Relaxed surfaces of Pt2Ge (P-62m)

Miller indices refer to the conventional cell with roughly a = 6.7 Å, c = 3.5 Å. A slab's termination, or an adsorbate's site, needn't be the most stable one. Unless it was free, the lattice is the bulk crystal's, which may come from another functional.

A (11-21) slab with H added as an adsorbate (Ge12HPt24), relaxed in RPBE with the first 18 atoms held:
37
Lattice="7.728 0 0 -1.3778 7.6041 0 0 0 22.8801" pbc="T T F"
Ge 0.586 0.702 5.93
Pt 2.18 2.611 6.157
Pt 5.854 0.115 6.434
Pt 4.015 4.808 6.414
Pt -0.931 5.781 6.434
Ge 4.622 2.274 6.577
Ge 1.414 4.953 6.577
Pt 2.961 0.011 7.027
Pt -0.517 2.915 7.027
Ge 4.972 5.954 8.334
Pt 0.313 0.375 8.503
Pt 2.17 2.598 8.941
Pt 5.006 3.365 8.869
Pt 2.419 5.526 8.869
Pt 5.205 0.471 9.268
Pt -0.465 5.205 9.268
Ge 7.179 2.427 9.571
Ge 1.108 7.497 9.571
Ge 3.26 3.907 10.819
Pt 4.884 5.9 10.999
Pt 3.16 1.403 11.389
Pt 0.75 3.331 11.438
Pt 0.441 0.494 11.574
Pt 2.046 5.947 11.742
Pt 5.588 3.146 11.784
Ge -0.532 5.454 11.771
Ge 5.525 0.513 11.864
Pt 3.38 3.541 13.497
Ge 1.542 1.496 13.714
Pt 3.859 0.438 13.909
Pt -0.068 6.507 13.896
Pt 6.521 1.403 13.965
Pt 4.775 6.113 14.204
Pt 0.577 3.709 14.287
Ge 5.834 3.852 14.28
Ge 2.264 5.604 14.426
H 5.191 7.587 15.054

A (11-21) slab with H added as an adsorbate (Ge12HPt24), relaxed in RPBE with the first 18 atoms held:
37
Lattice="7.728 0 0 -1.3778 7.6041 0 0 0 22.8801" pbc="T T F"
Ge 5.67 3.698 6.044
Ge 2.628 6.239 6.044
Pt 3.995 1.143 6.257
Pt 0.412 4.135 6.257
Pt 5.195 6.221 6.438
Pt 6.833 1.518 6.572
Pt 0.276 6.995 6.572
Ge 1.625 1.945 6.757
Pt 3.308 3.961 6.9
Ge 5.521 0.442 8.334
Ge -0.549 5.512 8.334
Pt 5.606 3.221 8.638
Pt 2.17 6.09 8.638
Pt 0.512 0.613 8.965
Pt 3.349 1.381 9.037
Pt 0.761 3.541 9.037
Pt 5.006 5.995 9.403
Ge 3.315 3.969 9.571
Pt 5.552 0.791 10.865
Pt -0.211 5.604 10.865
Ge 2.802 0.109 11.042
Ge -0.392 2.777 11.042
Pt 2.27 2.718 11.436
Pt 5.03 3.553 11.605
Pt 2.599 5.583 11.605
Pt 0.479 0.574 11.903
Ge 5.151 6.168 11.983
Pt 7.176 2.924 13.554
Pt 1.598 7.583 13.554
Ge 4.639 2.373 13.843
Ge 1.508 4.988 13.843
Pt 5.834 0.187 13.873
Pt -0.856 5.774 13.873
Pt 4.096 4.905 14.048
Pt 2.206 2.642 14.24
Ge 0.591 0.708 14.505
H 4.24 5.077 15.612

A (11-21) slab with H added as an adsorbate (Ge12HPt24), relaxed in RPBE with the first 18 atoms held:
37
Lattice="7.728 0 0 -1.3778 7.6041 0 0 0 22.8801" pbc="T T F"
Ge 0.586 0.702 5.93
Pt 2.18 2.611 6.157
Pt 5.854 0.115 6.434
Pt 4.015 4.808 6.414
Pt -0.931 5.781 6.434
Ge 4.622 2.274 6.577
Ge 1.414 4.953 6.577
Pt 2.961 0.011 7.027
Pt -0.517 2.915 7.027
Ge 4.972 5.954 8.334
Pt 0.313 0.375 8.503
Pt 2.17 2.598 8.941
Pt 5.006 3.365 8.869
Pt 2.419 5.526 8.869
Pt 5.205 0.471 9.268
Pt -0.465 5.205 9.268
Ge 7.179 2.427 9.571
Ge 1.108 7.497 9.571
Ge 3.289 3.939 10.781
Pt 4.927 5.901 11.009
Pt 3.203 1.399 11.373
Pt 0.806 3.401 11.373
Pt 0.451 0.541 11.458
Pt 5.576 3.117 11.755
Pt 2.073 6.043 11.755
Ge 5.486 0.455 11.9
Ge -0.531 5.479 11.9
Pt 3.219 3.855 13.431
Ge 1.518 1.818 13.592
Pt 6.689 1.316 13.878
Pt 0.102 6.816 13.878
Pt 3.86 0.953 14.063
Pt 0.25 3.968 14.063
Pt 5.019 6.01 14.152
Ge 5.536 3.507 14.355
Ge 2.464 6.072 14.355
H 6.051 7.246 14.782
